Relaxed crystal structures

Ta3GeN (Cmcm), relaxed in r2SCAN+rVV10:
{"group": "Cmcm", "cell": {"a": 3.325, "b": 10.428, "c": 8.165}, "sites": [["Ta", "4c", 0, 0.0512, 0.25], ["Ta", "8f", 0, 0.3648, 0.0498], ["Ge", "4c", 0, 0.7457, 0.25], ["N", "4a", 0, 0, 0]]}

Zr2Ta3Ge4 (P21/c), relaxed in r2SCAN+rVV10:
{"group": "P2_1/c", "cell": {"a": 6.954, "b": 6.95, "c": 6.834, "beta": 109.92}, "sites": [["Zr", "4e", 0.3145, 0.1698, 0.447], ["Ta", "2a", 0, 0, 0], ["Ta", "4e", 0.249, 0.6736, 0.2556], ["Ge", "4e", 0.0114, 0.1318, 0.6346], ["Ge", "4e", 0.4208, 0.5352, 0.6523]]}

Ta4GeB (P4/mcc), relaxed in r2SCAN+rVV10:
{"group": "P4/mcc", "cell": {"a": 5.992, "c": 5.02}, "sites": [["Ta", "8m", 0.1835, 0.3567, 0], ["Ge", "2a", 0, 0, 0.25], ["B", "2c", 0.5, 0.5, 0.25]]}

Ta5Ge3B (P63/mcm), relaxed in LDA:
{"group": "P6_3/mcm", "cell": {"a": 7.598, "c": 5.264}, "sites": [["Ta", "4d", "1/3", "2/3", 0], ["Ta", "6g", 0.2445, 0, 0.25], ["Ge", "6g", 0.5992, 0, 0.25], ["B", "2b", 0, 0, 0]]}

HfTaGe (Pnma), relaxed in r2SCAN+rVV10:
{"group": "Pnma", "cell": {"a": 6.983, "b": 3.622, "c": 8.503}, "sites": [["Hf", "4c", 0.0463, 0.25, 0.1649], ["Ta", "4c", 0.1317, 0.25, 0.5586], ["Ge", "4c", 0.2508, 0.25, 0.8571]]}

HfTaGe (I4/mmm), relaxed in r2SCAN+rVV10:
{"group": "I4/mmm", "cell": {"a": 3.844, "c": 14.669}, "sites": [["Ta", "4c", 0, 0.5, 0], ["Hf", "4e", 0, 0, 0.3237], ["Ge", "4e", 0, 0, 0.1358]]}

LaTa2Ge2 (I4/mmm), relaxed in r2SCAN+rVV10:
{"group": "I4/mmm", "cell": {"a": 4.102, "c": 12.183}, "sites": [["La", "2a", 0, 0, 0], ["Ta", "4d", 0, 0.5, 0.25], ["Ge", "4e", 0, 0, 0.3924]]}
